Relaxed surfaces of GaPtMg2 (F-43m)

Miller indices refer to the conventional cell with roughly a = 6.4 Å. A slab's termination, or an adsorbate's site, needn't be the most stable one. Unless it was free, the lattice is the bulk crystal's, which may come from another functional.

A (100) slab (10 Ga, 20 Mg and 10 Pt atoms), relaxed in r2SCAN with the first 20 atoms held:
40
Lattice="4.4935 0 0 0 8.9869 0 0 0 30.2067" pbc="T T F"
Mg 2.247 0 11.926
Pt 0 2.247 11.926
Mg 2.247 4.493 11.926
Pt 0 6.74 11.926
Ga 0 0 13.515
Mg 2.247 2.247 13.515
Ga 0 4.493 13.515
Mg 2.247 6.74 13.515
Pt 2.247 0 15.103
Mg 0 2.247 15.103
Pt 2.247 4.493 15.103
Mg 0 6.74 15.103
Mg 0 0 16.692
Ga 2.247 2.247 16.692
Mg 0 4.493 16.692
Ga 2.247 6.74 16.692
Mg 2.247 0 18.281
Pt 0 2.247 18.281
Mg 2.247 4.493 18.281
Pt 0 6.74 18.281
Mg 0 4.949 7.325
Mg 2.247 6.834 7.392
Ga 0 8.404 7.622
Mg 0 2.152 8.48
Pt 2.247 4.447 8.798
Pt 2.247 0.08 8.859
Mg 0 4.633 10.229
Ga 2.247 6.729 10.232
Ga 2.247 2.265 10.292
Mg 0 8.869 10.321
Ga 0 0.039 19.915
Ga 0 4.455 19.912
Mg 2.247 6.74 19.891
Mg 2.247 2.247 20.011
Pt 2.247 4.538 21.331
Pt 2.247 8.941 21.334
Mg 0 6.739 21.749
Mg 0 0.673 22.715
Mg 0 3.815 22.707
Ga 2.247 2.242 22.767

A (100) slab (5 Ga, 10 Mg and 5 Pt atoms), relaxed in r2SCAN with the first 8 atoms held:
20
Lattice="4.4935 0 0 0 4.4935 0 0 0 28.6181" pbc="T T F"
Pt 2.247 0 11.926
Mg 0 2.247 11.926
Ga 0 0 13.515
Mg 2.247 2.247 13.515
Mg 2.247 0 15.103
Pt 0 2.247 15.103
Mg 0 0 16.692
Ga 2.247 2.247 16.692
Mg 2.247 2.247 6.971
Ga 0 0 7.142
Mg 2.247 0 8.704
Pt 0 2.247 8.741
Mg 0 0 10.311
Ga 2.247 2.247 10.3
Pt 2.247 0 18.205
Mg 0 2.247 18.314
Mg 2.247 2.247 19.899
Ga 0 0 19.998
Pt 0 2.247 21.15
Mg 2.247 0 21.82

A (331) slab (16 Ga, 32 Mg and 16 Pt atoms), relaxed in r2SCAN with the first 22 atoms held:
64
Lattice="8.9869 0 0 2.2467 9.7932 0 0 0 25.9829" pbc="T T F"
Ga 4.493 7.216 11.169
Ga 8.987 7.216 11.169
Mg 2.247 5.67 11.534
Mg 6.74 5.67 11.534
Mg 4.493 4.123 11.898
Mg 8.987 4.123 11.898
Pt 2.247 2.577 12.263
Pt 6.74 2.577 12.263
Ga 4.493 1.031 12.627
Ga 8.987 1.031 12.627
Mg 4.493 9.278 12.991
Mg 8.987 9.278 12.991
Mg 2.247 7.732 13.356
Mg 6.74 7.732 13.356
Pt 4.493 6.185 13.72
Pt 8.987 6.185 13.72
Ga 2.247 4.639 14.085
Ga 6.74 4.639 14.085
Mg 4.493 3.093 14.449
Mg 8.987 3.093 14.449
Mg 2.247 1.546 14.814
Mg 6.74 1.546 14.814
Mg 9.322 1.91 6.62
Mg 4.529 9.096 6.99
Mg 4.804 3.082 7.48
Mg 7.768 4.389 7.603
Pt 2.565 1.679 7.991
Pt 7.072 1.746 8.056
Ga 4.744 0.189 8.216
Mg 8.902 7.885 8.328
Ga 11.068 9.641 8.424
Ga 2.311 4.152 8.558
Mg 2.745 6.933 8.812
Mg 6.148 7.045 8.8
Pt 4.56 5.029 9.493
Pt 9.301 5.395 9.47
Mg 9.399 2.411 9.633
Ga 6.585 3.434 9.877
Mg 3.934 2.187 10.139
Mg 4.446 9.779 10.055
Mg 6.755 0.547 10.385
Pt 2.169 8.678 10.959
Pt 6.797 8.711 10.952
Pt 4.494 0.072 14.939
Pt 8.997 0.072 14.968
Ga 4.541 8.184 15.542
Ga 8.943 8.629 15.688
Mg 10.323 6.279 15.951
Mg 4.249 5.263 16.206
Mg 7.082 6.42 16.186
Pt 6.714 3.537 16.52
Pt 2.061 3.675 16.458
Ga 8.941 1.986 16.918
Ga 4.532 2.178 17.018
Mg 6.376 9.214 17.522
Mg 2.645 8.973 17.557
Mg 8.892 4.653 17.937
Pt 4.747 7.123 17.939
Pt 9.179 7.541 17.941
Mg 6.787 0.728 18.001
Mg 2.217 1.844 18.366
Ga 2.418 6.325 18.472
Mg 5.598 4.633 18.634
Ga 7.044 6.959 19.026

A (110) slab (7 Ga, 14 Mg and 7 Pt atoms), relaxed in r2SCAN with the first 12 atoms held:
28
Lattice="4.4935 0 0 0 6.3547 0 0 0 27.8004" pbc="T T F"
Ga 0 0 11.653
Pt 2.247 1.589 11.653
Mg 0 3.177 11.653
Mg 2.247 4.766 11.653
Mg 2.247 0 13.9
Mg 0 1.589 13.9
Ga 2.247 3.177 13.9
Pt 0 4.766 13.9
Ga 0 0 16.147
Pt 2.247 1.589 16.147
Mg 0 3.177 16.147
Mg 2.247 4.766 16.147
Mg 2.247 5.466 6.243
Ga 0 0.441 6.932
Mg 0 3.458 7.007
Pt 2.247 1.684 7.362
Ga 2.247 3.545 9.039
Mg 0 1.77 9.333
Mg 2.247 6.327 9.311
Pt 0 4.751 9.599
Pt 0 4.751 18.202
Mg 0 1.77 18.467
Mg 2.247 6.327 18.489
Ga 2.247 3.545 18.762
Pt 2.247 1.684 20.438
Mg 0 3.458 20.793
Ga 0 0.441 20.869
Mg 2.247 5.466 21.557

A (111) slab (8 Ga, 16 Mg and 8 Pt atoms), relaxed in r2SCAN with the first 14 atoms held:
32
Lattice="4.4935 0 0 0 7.7829 0 0 0 28.9956" pbc="T T F"
Mg 2.247 1.297 11.746
Mg 0 5.189 11.746
Pt 0 0 12.663
Pt 2.247 3.891 12.663
Ga 0 2.594 13.581
Ga 2.247 6.486 13.581
Mg 2.247 1.297 14.498
Mg 0 5.189 14.498
Mg 0 0 15.415
Mg 2.247 3.891 15.415
Pt 0 2.594 16.332
Pt 2.247 6.486 16.332
Ga 2.247 1.297 17.249
Ga 0 5.189 17.249
Mg 2.247 4.391 7.421
Mg 0 7.178 7.532
Mg 0 2.363 7.926
Pt 0 4.909 8.929
Pt 2.247 1.307 9.048
Mg 2.247 6.462 9.437
Ga 2.247 3.822 10.055
Ga 0 0.034 10.155
Mg 0 2.613 10.753
Mg 0 1.478 18.678
Mg 2.247 3.705 18.752
Mg 2.247 6.7 18.948
Pt 0 5.151 19.81
Pt 2.247 1.305 20.145
Ga 0 7.543 20.832
Mg 0 2.799 21.155
Ga 2.247 5.036 21.298
Mg 2.247 7.654 22.389

A (311) slab (14 Ga, 28 Mg and 14 Pt atoms), relaxed in r2SCAN with the first 22 atoms held:
56
Lattice="7.7829 0 0 2.5943 8.6043 0 0 0 27.7321" pbc="T T F"
Mg 7.783 2.347 11.471
Mg 9.08 6.649 11.471
Ga 5.189 3.129 11.95
Ga 6.486 7.431 11.95
Pt 2.594 3.911 12.429
Pt 3.891 8.213 12.429
Mg 6.486 0.391 12.908
Mg 7.783 4.693 12.908
Mg 3.891 1.173 13.387
Mg 5.189 5.475 13.387
Ga 1.297 1.956 13.866
Ga 2.594 6.258 13.866
Pt 6.486 2.738 14.345
Pt 7.783 7.04 14.345
Mg 3.891 3.52 14.824
Mg 5.189 7.822 14.824
Mg 0 0 15.303
Mg 1.297 4.302 15.303
Ga 5.189 0.782 15.782
Ga 6.486 5.084 15.782
Pt 2.594 1.564 16.261
Pt 3.891 5.867 16.261
Mg 2.84 4.098 7.311
Mg 7.844 5.041 7.409
Mg 6.346 0.06 7.457
Mg 4.245 8.022 7.814
Ga 3.862 1.281 8.067
Ga 5.206 5.339 8.197
Pt 1.371 2.123 8.642
Pt 2.088 6.433 8.654
Mg 6.428 2.763 8.873
Mg 7.147 7.218 9.223
Mg 3.697 3.476 9.873
Ga 7.683 0.099 9.951
Ga 8.882 4.364 9.951
Pt 5.256 0.89 10.634
Mg 4.071 6.281 10.62
Mg 2.586 0.987 10.656
Pt 6.44 4.982 10.676
Mg 9.123 6.627 16.849
Mg 7.923 2.326 16.947
Mg 5.231 3.144 17.319
Mg 6.347 7.373 17.539
Ga 2.583 3.896 17.663
Ga 3.751 8.305 17.682
Pt 6.352 0.431 17.946
Pt 7.792 4.705 18.09
Mg 3.097 5.889 19.524
Ga 6.729 2.714 19.636
Pt 4.214 3.48 19.61
Ga 8.233 6.916 19.56
Mg 1.816 2.261 19.78
Pt 4.944 7.922 19.772
Mg 4.483 0.873 19.87
Mg 5.981 5.433 20.063
Mg 7.653 0.102 20.317

A (210) slab (16 Ga, 32 Mg and 16 Pt atoms), relaxed in r2SCAN with the first 20 atoms held:
64
Lattice="6.3547 0 0 0 14.2095 0 0 0 25.6876" pbc="T T F"
Ga 0 1.421 11.423
Mg 3.177 1.421 11.423
Mg 0 8.526 11.423
Ga 3.177 8.526 11.423
Pt 1.589 6.394 12.133
Mg 4.766 6.394 12.133
Mg 1.589 13.499 12.133
Pt 4.766 13.499 12.133
Mg 0 4.263 12.844
Ga 3.177 4.263 12.844
Ga 0 11.368 12.844
Mg 3.177 11.368 12.844
Pt 1.589 2.131 13.554
Mg 4.766 2.131 13.554
Mg 1.589 9.236 13.554
Pt 4.766 9.236 13.554
Mg 0 0 14.265
Ga 3.177 0 14.265
Ga 0 7.105 14.265
Mg 3.177 7.105 14.265
Mg 3.278 6.37 7.09
Mg 4.225 9.619 7.112
Mg 6.304 6.796 7.323
Mg 3.55 0.386 7.612
Ga 6.322 14.076 7.653
Mg 2.024 11.821 7.857
Pt 4.737 12.137 8.009
Pt 1.512 4.87 8.27
Mg 6.034 2.699 8.505
Ga 3.158 2.976 8.509
Ga 0.035 10.141 8.693
Mg 1.984 8.34 8.994
Pt 4.695 7.91 9.207
Pt 1.532 0.739 9.411
Mg 3.27 5.7 9.947
Ga 6.284 5.793 9.97
Mg 4.064 10.522 9.985
Ga 3.33 13.136 10.02
Mg 6.264 12.732 10.075
Mg 1.49 3.565 10.626
Pt 1.544 10.633 10.837
Pt 4.798 3.601 10.862
Pt 1.621 12.029 14.826
Pt 4.722 4.997 14.85
Mg 4.667 12.065 15.062
Mg 3.086 2.898 15.612
Ga 0.152 2.494 15.668
Mg 0.886 5.109 15.702
Ga 3.106 9.838 15.718
Mg 0.093 9.931 15.741
Pt 4.709 0.682 16.277
Pt 1.518 7.721 16.481
Mg 5.162 7.291 16.694
Ga 3.213 5.49 16.994
Ga 6.336 12.654 17.179
Mg 2.857 12.932 17.182
Pt 4.689 10.761 17.418
Pt 1.559 3.493 17.678
Mg 5.201 3.809 17.831
Ga 3.145 1.554 18.034
Mg 0.372 1.035 18.075
Mg 3.126 8.835 18.365
Mg 1.048 6.012 18.576
Mg 0.1 9.26 18.598
